Relaxed structures from a DFT study of the etch step (*O)2SnF2 + HCl(g) → (*O)SnClF2 + *OH (HCl breaking the Sn-O back bond; once the site has reacted with 1 HF; Sn in place of the reacting Si atom; the site also has a dative bond to *OH) on α-cristobalite SiO2(101) with 4.9 single silanols per nm²

They can include metastable forms, forms that only their symmetry keeps from distorting, and reference structures, such as a clean host or a free molecule. Many lattices were held, and may come from another functional. Learned potentials proposed many of the starting structures, and made any amorphous part.

A slab (1 Cl, 2 F, 17 H, 63 O, 31 Si and 1 Sn atoms), relaxed in r2SCAN+rVV10 with the first 40 atoms held:
115
Lattice="12.8567 0 0 -2.0524 12.6918 0 0 0 22.5" pbc="T T F"
H 7.08 2.814 6
H 3.353 5.987 6
H -0.375 9.16 6
H 8.755 12.333 6
H 1.73 0.184 6.474
H 10.859 3.357 6.474
H 7.132 6.53 6.474
H 3.405 9.703 6.474
O 5.86 1.102 7.332
O 2.133 4.275 7.332
O 11.262 7.448 7.332
O 7.535 10.621 7.332
Si 6.589 2.542 7.355
Si 2.862 5.715 7.355
Si -0.866 8.888 7.355
Si 8.264 12.061 7.355
Si 2.254 0.295 7.843
O 9.267 0.518 7.774
Si 11.383 3.467 7.843
O 5.539 3.691 7.774
Si 7.656 6.64 7.843
O 1.812 6.864 7.774
Si 3.929 9.813 7.843
O 10.941 10.037 7.774
O 0 2.816 7.898
O 9.129 5.989 7.898
O 5.402 9.162 7.898
O 1.675 12.335 7.898
Si 5.232 0.017 8.345
O 2.383 1.84 8.29
Si 1.505 3.19 8.345
O 11.512 5.013 8.29
Si 10.634 6.363 8.345
O 7.785 8.186 8.29
Si 6.907 9.536 8.345
O 4.058 11.358 8.29
O 7.806 2.577 8.414
O 4.078 5.75 8.414
O 0.351 8.923 8.414
O 9.481 12.096 8.414
Si 9.104 1.721 8.838
Si 10.777 11.238 8.847
O 10.41 2.672 8.87
Si 5.375 4.891 8.861
O 6.683 5.84 8.865
Si 1.648 8.066 8.853
O 2.956 9.014 8.867
O -0.773 12.189 8.866
O 5.305 0.63 9.836
O 1.573 3.879 9.801
O 10.665 7.009 9.822
O 6.912 10.152 9.836
O 8.932 1.135 10.347
O 10.529 10.68 10.338
O 5.187 4.317 10.367
O 1.416 7.507 10.35
O 0.242 2.146 11.188
O 1.842 11.59 11.212
Si 4.605 0.353 11.26
Si 0.959 3.597 11.256
O 9.174 5.449 11.295
Si 10.038 6.818 11.294
O 5.692 8.324 11.283
Si 6.316 9.827 11.305
O 3.5 1.527 11.488
O -0.107 4.74 11.634
O 9.087 8.06 11.653
O 5.188 10.901 11.707
Si 9.59 1.46 11.772
Si -1.737 10.858 11.833
Si 5.702 4.419 11.902
Si 1.965 7.66 11.866
O -0.289 10.161 11.906
O 11.022 0.788 12.031
O 3.45 7.045 11.955
O 9.674 3.023 12.093
O 7.202 3.83 12.057
O -1.518 12.42 12.208
Si 12.582 1.112 12.319
O 2.071 9.206 12.335
Si 1.212 10.576 12.318
O 2.142 3.615 12.364
Si 8.716 4.314 12.351
O 5.741 5.943 12.424
O 11.233 6.764 12.38
Si 4.975 7.366 12.384
O 7.507 9.975 12.392
O 5.646 0.509 12.491
Si 3.372 2.611 12.684
O 4.734 3.49 12.833
Si -0.33 5.881 12.768
O 0.971 6.838 12.844
Si 8.839 9.164 12.82
O 8.618 0.71 12.911
O 10.104 10.172 12.875
Sn 4.917 12.003 13.288
H 9.129 0.412 13.689
O -0.105 1.787 13.791
O 1.208 11.329 13.765
O 8.827 4.808 13.884
O 5.111 8.025 13.862
H 3.172 0.88 14.087
O 3.006 1.837 14.074
H 4.574 8.797 14.087
H 0.787 1.744 14.167
H 9.686 5.096 14.218
O -0.69 5.182 14.19
H 5.84 2.104 14.345
H -0.359 4.291 14.345
O 8.678 8.501 14.281
F 3.743 10.775 14.28
H 2.014 11.133 14.276
H 7.792 8.24 14.552
F 6.258 11.668 14.65
Cl 6.426 1.359 15.23

A slab (1 Cl, 2 F, 17 H, 63 O, 31 Si and 1 Sn atoms), relaxed in r2SCAN+rVV10 with the first 40 atoms held:
115
Lattice="12.8567 0 0 -2.0524 12.6918 0 0 0 22.5" pbc="T T F"
H 7.08 2.814 6
H 3.353 5.987 6
H -0.375 9.16 6
H 8.755 12.333 6
H 1.73 0.184 6.474
H 10.859 3.357 6.474
H 7.132 6.53 6.474
H 3.405 9.703 6.474
O 5.86 1.102 7.332
O 2.133 4.275 7.332
O 11.262 7.448 7.332
O 7.535 10.621 7.332
Si 6.589 2.542 7.355
Si 2.862 5.715 7.355
Si -0.866 8.888 7.355
Si 8.264 12.061 7.355
Si 2.254 0.295 7.843
O 9.267 0.518 7.774
Si 11.383 3.467 7.843
O 5.539 3.691 7.774
Si 7.656 6.64 7.843
O 1.812 6.864 7.774
Si 3.929 9.813 7.843
O 10.941 10.037 7.774
O 0 2.816 7.898
O 9.129 5.989 7.898
O 5.402 9.162 7.898
O 1.675 12.335 7.898
Si 5.232 0.017 8.345
O 2.383 1.84 8.29
Si 1.505 3.19 8.345
O 11.512 5.013 8.29
Si 10.634 6.363 8.345
O 7.785 8.186 8.29
Si 6.907 9.536 8.345
O 4.058 11.358 8.29
O 7.806 2.577 8.414
O 4.078 5.75 8.414
O 0.351 8.923 8.414
O 9.481 12.096 8.414
Si 10.779 11.236 8.848
Si 9.105 1.716 8.85
O 10.411 2.669 8.871
Si 5.377 4.895 8.854
O 6.684 5.843 8.866
Si 1.646 8.062 8.851
O 2.949 9.022 8.867
O -0.771 12.192 8.866
O 5.235 0.65 9.833
O 1.59 3.883 9.798
O 10.687 7.011 9.82
O 6.874 10.185 9.824
O 1.428 7.46 10.331
O 10.57 10.659 10.336
O 8.939 1.131 10.365
O 5.203 4.308 10.354
O 0.392 2.072 11.186
Si 4.642 0.352 11.29
Si 1.015 3.56 11.26
O 9.319 5.347 11.281
Si 10.111 6.76 11.304
O 5.719 8.374 11.312
Si 6.363 9.871 11.332
O 2.042 11.551 11.401
O 3.568 1.471 11.714
O -0.102 4.64 11.67
O 9.116 7.947 11.709
Si 9.656 1.38 11.785
Si 2.04 7.562 11.827
O -0.165 10.144 11.823
Si -1.64 10.794 11.814
O 5.288 10.961 11.839
O 11.123 0.745 11.915
Si 5.787 4.433 11.862
O 3.532 6.953 11.853
O 7.273 3.799 11.968
O 9.712 2.931 12.172
O -1.44 12.348 12.225
Si 12.667 1.045 12.292
O 2.216 3.64 12.347
Si 8.784 4.254 12.343
O 2.159 9.097 12.312
O 7.644 9.978 12.312
O 5.924 0.55 12.359
O 5.851 5.953 12.373
O 11.33 6.741 12.365
Si 5.022 7.349 12.361
Si 1.311 10.465 12.387
H 5.981 1.424 12.787
Si 3.438 2.695 12.788
O 4.852 3.484 12.806
Si -0.268 5.821 12.777
O 1.074 6.722 12.817
Si 8.913 9.12 12.816
O 10.24 10.051 12.852
O 8.81 0.548 12.967
H 9.424 0.17 13.626
Sn 5.107 11.867 13.576
O -0.078 1.72 13.769
O 8.811 4.797 13.859
O 5.068 7.952 13.86
O 1.222 11.07 13.883
H 4.558 8.754 14.058
H 0.772 1.611 14.22
H 9.636 5.123 14.236
O -0.637 5.175 14.219
F 3.852 10.492 14.23
O 3.048 2.128 14.256
O 8.694 8.525 14.297
H -0.303 4.292 14.41
H 2.011 10.896 14.417
H 7.793 8.466 14.628
F 6.632 11.262 14.617
H 3.699 1.617 14.75
Cl 6.459 0.742 15.208

A slab (1 Cl, 2 F, 17 H, 63 O, 31 Si and 1 Sn atoms), relaxed in r2SCAN+rVV10 with the first 40 atoms held:
115
Lattice="12.8567 0 0 -2.0524 12.6918 0 0 0 22.5" pbc="T T F"
H 7.08 2.814 6
H 3.353 5.987 6
H -0.375 9.16 6
H 8.755 12.333 6
H 1.73 0.184 6.474
H 10.859 3.357 6.474
H 7.132 6.53 6.474
H 3.405 9.703 6.474
O 5.86 1.102 7.332
O 2.133 4.275 7.332
O 11.262 7.448 7.332
O 7.535 10.621 7.332
Si 6.589 2.542 7.355
Si 2.862 5.715 7.355
Si -0.866 8.888 7.355
Si 8.264 12.061 7.355
Si 2.254 0.295 7.843
O 9.267 0.518 7.774
Si 11.383 3.467 7.843
O 5.539 3.691 7.774
Si 7.656 6.64 7.843
O 1.812 6.864 7.774
Si 3.929 9.813 7.843
O 10.941 10.037 7.774
O 0 2.816 7.898
O 9.129 5.989 7.898
O 5.402 9.162 7.898
O 1.675 12.335 7.898
Si 5.232 0.017 8.345
O 2.383 1.84 8.29
Si 1.505 3.19 8.345
O 11.512 5.013 8.29
Si 10.634 6.363 8.345
O 7.785 8.186 8.29
Si 6.907 9.536 8.345
O 4.058 11.358 8.29
O 7.806 2.577 8.414
O 4.078 5.75 8.414
O 0.351 8.923 8.414
O 9.481 12.096 8.414
Si 9.107 1.722 8.829
Si 5.382 4.896 8.848
O 10.409 2.675 8.863
O 6.683 5.848 8.863
Si 1.648 8.067 8.854
O 2.955 9.015 8.866
Si 10.775 11.238 8.853
O -0.774 12.19 8.866
O 5.285 0.643 9.831
O 10.68 7.018 9.816
O 6.92 10.163 9.83
O 1.534 3.768 9.857
O 8.928 1.131 10.323
O 1.425 7.499 10.349
O 5.218 4.319 10.35
O 10.524 10.699 10.353
O 1.774 11.643 11.209
Si 4.578 0.384 11.256
O -0.015 2.203 11.333
Si 0.877 3.558 11.313
O 9.057 5.554 11.253
Si 10.002 6.872 11.267
O 5.529 8.487 11.287
Si 6.282 9.934 11.3
O 3.487 1.581 11.48
O -0.081 4.81 11.627
O 9.087 8.144 11.587
O 5.282 11.133 11.667
Si 9.441 1.553 11.783
O 9.671 3.134 11.941
Si 5.695 4.509 11.885
Si 1.936 7.695 11.875
Si 11.046 10.903 11.871
O 3.411 7.064 12.031
O -0.342 10.262 11.991
O 7.179 3.868 12.128
O 10.763 0.749 12.2
Si 8.714 4.396 12.316
O 5.779 6.056 12.32
O 2.031 9.253 12.289
Si 1.186 10.627 12.335
O -1.709 12.472 12.266
Si 12.335 1.126 12.423
O 11.163 6.757 12.384
Si 4.944 7.447 12.386
O 7.453 9.968 12.414
O 5.595 0.533 12.491
O 2.029 3.484 12.463
H 7.483 1.887 12.719
Si 3.402 2.655 12.686
O 8.177 1.202 12.827
O 4.655 3.665 12.793
Si -0.364 5.927 12.765
Si 8.793 9.17 12.812
O 0.906 6.922 12.856
O 10.045 10.188 12.908
Sn 4.93 12.107 13.33
O 1.251 11.35 13.795
O 12.56 1.822 13.88
O 8.909 4.842 13.851
O 5.141 8.037 13.884
H 3 0.969 14.113
O 3.423 1.844 14.13
H 4.677 8.856 14.117
H 9.787 5.109 14.156
O -0.718 5.212 14.183
O 8.637 8.424 14.233
F 3.837 10.698 14.185
H 2.078 11.148 14.268
H -0.278 4.379 14.384
H 7.747 8.161 14.492
F 6.356 11.828 14.575
H 12.239 1.347 14.652
H 4.865 1.451 14.745
Cl 6.01 1.044 15.358

A slab (1 Cl, 2 F, 17 H, 63 O, 31 Si and 1 Sn atoms), relaxed in r2SCAN+rVV10 with the first 40 atoms held:
115
Lattice="12.8567 0 0 -2.0524 12.6918 0 0 0 22.5" pbc="T T F"
H 7.08 2.814 6
H 3.353 5.987 6
H -0.375 9.16 6
H 8.755 12.333 6
H 1.73 0.184 6.474
H 10.859 3.357 6.474
H 7.132 6.53 6.474
H 3.405 9.703 6.474
O 5.86 1.102 7.332
O 2.133 4.275 7.332
O 11.262 7.448 7.332
O 7.535 10.621 7.332
Si 6.589 2.542 7.355
Si 2.862 5.715 7.355
Si -0.866 8.888 7.355
Si 8.264 12.061 7.355
Si 2.254 0.295 7.843
O 9.267 0.518 7.774
Si 11.383 3.467 7.843
O 5.539 3.691 7.774
Si 7.656 6.64 7.843
O 1.812 6.864 7.774
Si 3.929 9.813 7.843
O 10.941 10.037 7.774
O 0 2.816 7.898
O 9.129 5.989 7.898
O 5.402 9.162 7.898
O 1.675 12.335 7.898
Si 5.232 0.017 8.345
O 2.383 1.84 8.29
Si 1.505 3.19 8.345
O 11.512 5.013 8.29
Si 10.634 6.363 8.345
O 7.785 8.186 8.29
Si 6.907 9.536 8.345
O 4.058 11.358 8.29
O 7.806 2.577 8.414
O 4.078 5.75 8.414
O 0.351 8.923 8.414
O 9.481 12.096 8.414
Si 9.101 1.721 8.845
Si 5.379 4.897 8.849
O 10.411 2.667 8.871
O 6.686 5.843 8.864
Si 1.647 8.064 8.851
O 2.954 9.015 8.867
Si 10.775 11.237 8.852
O -0.774 12.188 8.868
O 5.271 0.63 9.834
O 1.586 3.818 9.833
O 10.719 7.017 9.812
O 6.918 10.161 9.835
O 1.416 7.476 10.337
O 10.518 10.686 10.348
O 8.889 1.181 10.368
O 5.189 4.336 10.352
O 0.187 2.117 11.238
O 9.221 5.395 11.202
O 1.819 11.59 11.242
Si 4.595 0.346 11.27
Si 0.961 3.538 11.287
Si 10.075 6.772 11.26
O 5.64 8.378 11.263
Si 6.311 9.86 11.306
O 3.497 1.528 11.527
O -0.079 4.716 11.638
O 9.088 7.988 11.607
O 5.242 10.977 11.725
Si 9.532 1.451 11.811
Si 1.974 7.629 11.849
Si 5.729 4.473 11.871
O 3.46 7.01 11.938
O -0.305 10.156 11.908
Si 11.093 10.829 11.854
O 10.953 0.737 12.005
O 7.221 3.862 12.011
O 9.663 3.005 12.203
Si 8.735 4.331 12.317
O 2.065 9.178 12.294
Si 1.202 10.546 12.328
O -1.603 12.381 12.292
Si 12.502 1.079 12.356
O 2.105 3.509 12.442
O 5.809 6.002 12.384
O 11.236 6.711 12.38
Si 4.974 7.392 12.368
O 7.515 9.927 12.394
O 5.657 0.509 12.466
Si 3.446 2.641 12.699
O 4.731 3.601 12.796
Si -0.307 5.852 12.773
O 0.989 6.81 12.84
Si 8.826 9.073 12.775
O 10.097 10.069 12.875
O 8.557 0.731 12.965
Sn 4.855 11.998 13.349
H 9.079 0.419 13.73
O -0.158 1.678 13.85
O 8.978 4.929 13.811
O 5.082 8.042 13.848
O 1.191 11.232 13.802
H -0.272 2.622 14.02
H 8.661 5.822 14.005
H 4.553 8.832 14.048
O 3.431 1.881 14.17
O -0.557 5.113 14.201
O 8.593 8.247 14.16
F 3.764 10.591 14.198
H 2.805 1.146 14.259
H 1.985 11.021 14.319
H 11.385 5.135 14.508
H 4.815 1.36 14.747
H 7.806 8.483 14.662
F 6.222 11.67 14.695
Cl 5.939 0.888 15.37

A slab (1 Cl, 2 F, 17 H, 63 O, 31 Si and 1 Sn atoms), relaxed in r2SCAN+rVV10 with the first 40 atoms held:
115
Lattice="12.8567 0 0 -2.0524 12.6918 0 0 0 22.5" pbc="T T F"
H 7.08 2.814 6
H 3.353 5.987 6
H -0.375 9.16 6
H 8.755 12.333 6
H 1.73 0.184 6.474
H 10.859 3.357 6.474
H 7.132 6.53 6.474
H 3.405 9.703 6.474
O 5.86 1.102 7.332
O 2.133 4.275 7.332
O 11.262 7.448 7.332
O 7.535 10.621 7.332
Si 6.589 2.542 7.355
Si 2.862 5.715 7.355
Si -0.866 8.888 7.355
Si 8.264 12.061 7.355
Si 2.254 0.295 7.843
O 9.267 0.518 7.774
Si 11.383 3.467 7.843
O 5.539 3.691 7.774
Si 7.656 6.64 7.843
O 1.812 6.864 7.774
Si 3.929 9.813 7.843
O 10.941 10.037 7.774
O 0 2.816 7.898
O 9.129 5.989 7.898
O 5.402 9.162 7.898
O 1.675 12.335 7.898
Si 5.232 0.017 8.345
O 2.383 1.84 8.29
Si 1.505 3.19 8.345
O 11.512 5.013 8.29
Si 10.634 6.363 8.345
O 7.785 8.186 8.29
Si 6.907 9.536 8.345
O 4.058 11.358 8.29
O 7.806 2.577 8.414
O 4.078 5.75 8.414
O 0.351 8.923 8.414
O 9.481 12.096 8.414
Si 9.104 1.721 8.838
Si 10.775 11.237 8.847
O 10.41 2.672 8.87
Si 5.377 4.89 8.858
O 6.683 5.842 8.865
Si 1.651 8.066 8.858
O 2.957 9.017 8.866
O -0.774 12.188 8.867
O 5.296 0.641 9.829
O 1.562 3.876 9.804
O 10.685 7.021 9.814
O 6.881 10.165 9.833
O 8.93 1.143 10.349
O 10.503 10.675 10.334
O 5.204 4.294 10.359
O 1.456 7.512 10.365
O 0.241 2.15 11.218
O 9.169 5.423 11.219
O 1.816 11.619 11.212
Si 4.592 0.377 11.254
Si 0.953 3.604 11.264
Si 10.021 6.802 11.26
O 5.691 8.334 11.288
Si 6.283 9.849 11.306
O 3.486 1.555 11.472
O -0.112 4.754 11.635
O 9.046 8.028 11.612
O 5.148 10.905 11.733
Si 9.579 1.454 11.782
Si 11.089 10.843 11.832
Si 5.705 4.419 11.896
Si 1.969 7.699 11.896
O -0.315 10.158 11.89
O 11.012 0.79 12.044
O 9.673 3.018 12.114
O 7.21 3.849 12.101
O 3.45 7.09 12.061
O -1.552 12.401 12.218
Si 12.572 1.106 12.338
Si 8.736 4.327 12.327
O 2.046 9.249 12.34
Si 1.174 10.609 12.317
O 2.142 3.642 12.367
O 5.745 5.947 12.385
O 11.188 6.758 12.379
Si 4.998 7.384 12.413
O 7.498 10.005 12.371
O 5.641 0.55 12.469
Si 3.364 2.625 12.681
O 4.734 3.496 12.831
Si -0.349 5.904 12.756
O 0.938 6.873 12.842
Si 8.794 9.136 12.769
O 8.603 0.7 12.906
O 10.077 10.123 12.866
Sn 4.869 12.021 13.309
H 9.108 0.379 13.679
O -0.108 1.764 13.815
O 8.958 4.924 13.821
O 1.126 11.374 13.751
O 5.108 8.069 13.873
H 3.155 0.89 14.078
O 2.983 1.846 14.062
H 9.874 4.932 14.14
H 0.792 1.728 14.177
O -0.741 5.21 14.179
H 5.984 8.237 14.242
O 8.437 8.422 14.183
H 5.917 2.252 14.253
H 1.956 11.253 14.256
H -0.292 4.391 14.415
H 8.849 7.577 14.388
F 3.593 11.09 14.444
F 6.236 11.668 14.64
Cl 6.501 1.556 15.177

A slab (1 Cl, 2 F, 17 H, 63 O, 31 Si and 1 Sn atoms), relaxed in r2SCAN+rVV10 with the first 40 atoms held:
115
Lattice="12.8567 0 0 -2.0524 12.6918 0 0 0 22.5" pbc="T T F"
H 7.08 2.814 6
H 3.353 5.987 6
H -0.375 9.16 6
H 8.755 12.333 6
H 1.73 0.184 6.474
H 10.859 3.357 6.474
H 7.132 6.53 6.474
H 3.405 9.703 6.474
O 5.86 1.102 7.332
O 2.133 4.275 7.332
O 11.262 7.448 7.332
O 7.535 10.621 7.332
Si 6.589 2.542 7.355
Si 2.862 5.715 7.355
Si -0.866 8.888 7.355
Si 8.264 12.061 7.355
Si 2.254 0.295 7.843
O 9.267 0.518 7.774
Si 11.383 3.467 7.843
O 5.539 3.691 7.774
Si 7.656 6.64 7.843
O 1.812 6.864 7.774
Si 3.929 9.813 7.843
O 10.941 10.037 7.774
O 0 2.816 7.898
O 9.129 5.989 7.898
O 5.402 9.162 7.898
O 1.675 12.335 7.898
Si 5.232 0.017 8.345
O 2.383 1.84 8.29
Si 1.505 3.19 8.345
O 11.512 5.013 8.29
Si 10.634 6.363 8.345
O 7.785 8.186 8.29
Si 6.907 9.536 8.345
O 4.058 11.358 8.29
O 7.806 2.577 8.414
O 4.078 5.75 8.414
O 0.351 8.923 8.414
O 9.481 12.096 8.414
Si 9.104 1.721 8.838
Si 10.777 11.238 8.847
O 10.409 2.671 8.869
Si 5.376 4.891 8.86
O 6.683 5.84 8.865
Si 1.648 8.066 8.852
O 2.957 9.015 8.867
O -0.773 12.189 8.866
O 5.301 0.632 9.835
O 1.571 3.881 9.8
O 10.665 7.012 9.821
O 6.914 10.149 9.837
O 8.933 1.134 10.347
O 1.415 7.507 10.35
O 10.529 10.681 10.338
O 5.188 4.318 10.367
O 0.228 2.16 11.192
O 1.825 11.601 11.213
Si 4.597 0.361 11.259
Si 0.951 3.607 11.255
O 9.154 5.468 11.292
Si 10.029 6.831 11.29
O 5.674 8.335 11.286
Si 6.31 9.833 11.304
O 3.495 1.539 11.483
O -0.111 4.756 11.626
O 9.084 8.08 11.643
O 5.188 10.921 11.691
Si 9.584 1.473 11.772
Si -1.746 10.868 11.835
Si 5.699 4.425 11.903
Si 1.957 7.668 11.868
O -0.299 10.168 11.922
O 11.012 0.798 12.047
O 3.44 7.048 11.967
O 9.674 3.04 12.074
O 7.198 3.839 12.07
O -1.524 12.431 12.201
Si 12.575 1.122 12.324
Si 8.715 4.327 12.348
O 2.066 9.216 12.328
Si 1.205 10.584 12.321
O 2.134 3.625 12.364
O 5.735 5.95 12.423
O 11.218 6.77 12.382
Si 4.966 7.372 12.389
O 7.492 9.978 12.401
O 5.634 0.514 12.492
Si 3.364 2.621 12.681
O 4.727 3.498 12.833
Si -0.341 5.892 12.764
O 0.956 6.854 12.846
Si 8.831 9.174 12.819
O 8.599 0.743 12.913
O 10.089 10.191 12.877
Sn 4.914 12.013 13.278
H 9.099 0.471 13.707
O -0.102 1.793 13.796
O 1.213 11.333 13.77
O 8.846 4.813 13.881
O 5.109 8.028 13.867
H 3.172 0.89 14.088
O 2.993 1.844 14.069
H 4.578 8.804 14.093
H 0.795 1.755 14.162
H 9.711 5.095 14.204
O -0.702 5.185 14.183
H -0.36 4.298 14.339
O 8.68 8.501 14.277
F 3.751 10.775 14.273
H 2.022 11.132 14.274
H 5.831 2.137 14.372
H 7.8 8.215 14.543
F 6.24 11.707 14.66
Cl 6.403 1.375 15.248

A slab (1 Cl, 2 F, 17 H, 63 O, 31 Si and 1 Sn atoms), relaxed in r2SCAN+rVV10 with the first 40 atoms held:
115
Lattice="12.8567 0 0 -2.0524 12.6918 0 0 0 22.5" pbc="T T F"
H 7.08 2.814 6
H 3.353 5.987 6
H -0.375 9.16 6
H 8.755 12.333 6
H 1.73 0.184 6.474
H 10.859 3.357 6.474
H 7.132 6.53 6.474
H 3.405 9.703 6.474
O 5.86 1.102 7.332
O 2.133 4.275 7.332
O 11.262 7.448 7.332
O 7.535 10.621 7.332
Si 6.589 2.542 7.355
Si 2.862 5.715 7.355
Si -0.866 8.888 7.355
Si 8.264 12.061 7.355
Si 2.254 0.295 7.843
O 9.267 0.518 7.774
Si 11.383 3.467 7.843
O 5.539 3.691 7.774
Si 7.656 6.64 7.843
O 1.812 6.864 7.774
Si 3.929 9.813 7.843
O 10.941 10.037 7.774
O 0 2.816 7.898
O 9.129 5.989 7.898
O 5.402 9.162 7.898
O 1.675 12.335 7.898
Si 5.232 0.017 8.345
O 2.383 1.84 8.29
Si 1.505 3.19 8.345
O 11.512 5.013 8.29
Si 10.634 6.363 8.345
O 7.785 8.186 8.29
Si 6.907 9.536 8.345
O 4.058 11.358 8.29
O 7.806 2.577 8.414
O 4.078 5.75 8.414
O 0.351 8.923 8.414
O 9.481 12.096 8.414
Si 10.782 11.239 8.843
Si 9.106 1.72 8.851
O 10.409 2.674 8.868
Si 5.377 4.89 8.859
O 6.681 5.846 8.865
Si 1.649 8.064 8.854
O 2.955 9.027 8.875
O -0.771 12.192 8.866
O 5.214 0.648 9.821
O 1.576 3.883 9.798
O 10.639 6.997 9.83
O 6.901 10.172 9.83
O 1.451 7.492 10.349
O 10.581 10.65 10.328
O 8.952 1.138 10.361
O 5.193 4.303 10.355
O 0.297 2.109 11.172
Si 0.974 3.576 11.256
O 9.336 5.29 11.33
Si 10.067 6.738 11.318
O 5.753 8.297 11.264
Si 6.363 9.794 11.304
Si 4.752 0.444 11.351
H 4.336 10.76 11.397
O 2.188 11.601 11.535
O -0.11 4.703 11.641
O 3.561 1.478 11.716
O 9.04 7.927 11.71
Si 9.613 1.331 11.818
O -0.135 10.2 11.819
Si -1.628 10.817 11.803
O 5.203 10.822 11.822
O 11.089 0.716 11.928
Si 5.748 4.403 11.878
O 3.523 6.998 11.922
Si 2.031 7.612 11.859
O 7.24 3.805 11.989
O 6.065 0.764 12.222
O -1.461 12.374 12.202
Si 12.629 1.062 12.291
O 9.6 2.845 12.32
O 2.175 9.153 12.333
O 7.589 10.017 12.345
O 2.152 3.618 12.359
Si 8.738 4.226 12.406
O 5.849 5.932 12.377
O 11.298 6.785 12.364
Si 5.045 7.32 12.362
Si 1.328 10.535 12.431
Si 3.398 2.687 12.797
O 4.753 3.564 12.833
Si -0.294 5.864 12.766
O 1.038 6.785 12.829
Si 8.899 9.129 12.799
O 10.221 10.061 12.814
O 8.778 0.344 12.9
H 7.114 12.141 12.959
O -0.092 1.732 13.764
O 5.206 7.957 13.845
Sn 6.835 0.333 13.933
O 8.787 4.853 13.891
O 1.148 11.049 13.942
H 4.835 8.824 14.039
H 0.782 1.67 14.18
O -0.67 5.193 14.194
O 2.986 2.108 14.255
H 9.647 5.004 14.301
O 8.701 8.588 14.303
H 1.799 11.647 14.343
H -0.292 4.332 14.4
H 7.912 8.072 14.499
F 5.016 0.239 14.747
H 3.626 1.509 14.673
F 7.381 1.963 14.745
Cl 5.522 11.155 15.066

A slab (1 Cl, 2 F, 17 H, 63 O, 31 Si and 1 Sn atoms), relaxed in r2SCAN+rVV10 with the first 40 atoms held:
115
Lattice="12.8567 0 0 -2.0524 12.6918 0 0 0 22.5" pbc="T T F"
H 7.08 2.814 6
H 3.353 5.987 6
H -0.375 9.16 6
H 8.755 12.333 6
H 1.73 0.184 6.474
H 10.859 3.357 6.474
H 7.132 6.53 6.474
H 3.405 9.703 6.474
O 5.86 1.102 7.332
O 2.133 4.275 7.332
O 11.262 7.448 7.332
O 7.535 10.621 7.332
Si 6.589 2.542 7.355
Si 2.862 5.715 7.355
Si -0.866 8.888 7.355
Si 8.264 12.061 7.355
Si 2.254 0.295 7.843
O 9.267 0.518 7.774
Si 11.383 3.467 7.843
O 5.539 3.691 7.774
Si 7.656 6.64 7.843
O 1.812 6.864 7.774
Si 3.929 9.813 7.843
O 10.941 10.037 7.774
O 0 2.816 7.898
O 9.129 5.989 7.898
O 5.402 9.162 7.898
O 1.675 12.335 7.898
Si 5.232 0.017 8.345
O 2.383 1.84 8.29
Si 1.505 3.19 8.345
O 11.512 5.013 8.29
Si 10.634 6.363 8.345
O 7.785 8.186 8.29
Si 6.907 9.536 8.345
O 4.058 11.358 8.29
O 7.806 2.577 8.414
O 4.078 5.75 8.414
O 0.351 8.923 8.414
O 9.481 12.096 8.414
Si 9.106 1.721 8.85
Si 10.781 11.238 8.846
O 10.41 2.673 8.872
Si 5.376 4.89 8.855
O 6.679 5.848 8.865
Si 1.65 8.064 8.854
O 2.954 9.023 8.866
O -0.772 12.192 8.865
O 5.23 0.636 9.828
O 1.575 3.897 9.791
O 10.636 7.014 9.823
O 6.932 10.17 9.826
O 5.192 4.29 10.344
O 1.465 7.485 10.349
O 10.572 10.661 10.335
O 8.939 1.136 10.366
H 5.209 11.837 11.055
O 0.275 2.164 11.184
Si 0.953 3.631 11.247
O 9.27 5.372 11.323
Si 10.038 6.799 11.307
Si 6.36 9.935 11.317
Si 4.708 0.497 11.351
O 5.664 8.488 11.425
O -0.13 4.771 11.603
O 2.033 11.717 11.568
O 3.581 1.62 11.659
O 9.035 8.013 11.68
O 5.26 11.083 11.655
Si 9.605 1.392 11.821
Si -1.645 10.851 11.813
O 11.074 0.766 11.946
Si 5.737 4.465 11.863
Si 2.01 7.658 11.867
O -0.171 10.209 11.858
O 7.215 3.844 12.023
O 3.492 7.021 12.005
O 6.033 0.802 12.22
O -1.473 12.417 12.181
Si 12.62 1.104 12.295
O 9.603 2.924 12.255
O 5.864 6.021 12.261
O 2.151 9.204 12.293
O 2.117 3.699 12.364
Si 8.719 4.287 12.399
O 11.257 6.824 12.368
Si 5.015 7.383 12.408
O 7.593 10.104 12.36
Si 1.296 10.57 12.451
Si -0.323 5.911 12.748
Si 3.384 2.784 12.779
O 0.996 6.846 12.835
Si 8.882 9.19 12.797
O 10.203 10.119 12.842
O 8.756 0.464 12.935
O 4.717 3.698 12.854
H 7.086 12.263 13.034
O -0.089 1.762 13.773
O 8.798 4.881 13.896
O 5.187 7.988 13.907
Sn 6.781 0.412 13.954
O 1.139 11.018 13.988
H 0.795 1.715 14.171
O 2.978 2.158 14.219
O -0.695 5.208 14.165
H -0.326 4.337 14.346
H 9.667 5.074 14.269
O 8.666 8.605 14.284
H 1.772 11.639 14.38
H 7.824 8.18 14.473
H 3.617 1.545 14.619
H 4.742 7.551 14.637
F 4.958 0.315 14.757
F 7.293 2.06 14.755
Cl 5.493 11.221 15.013
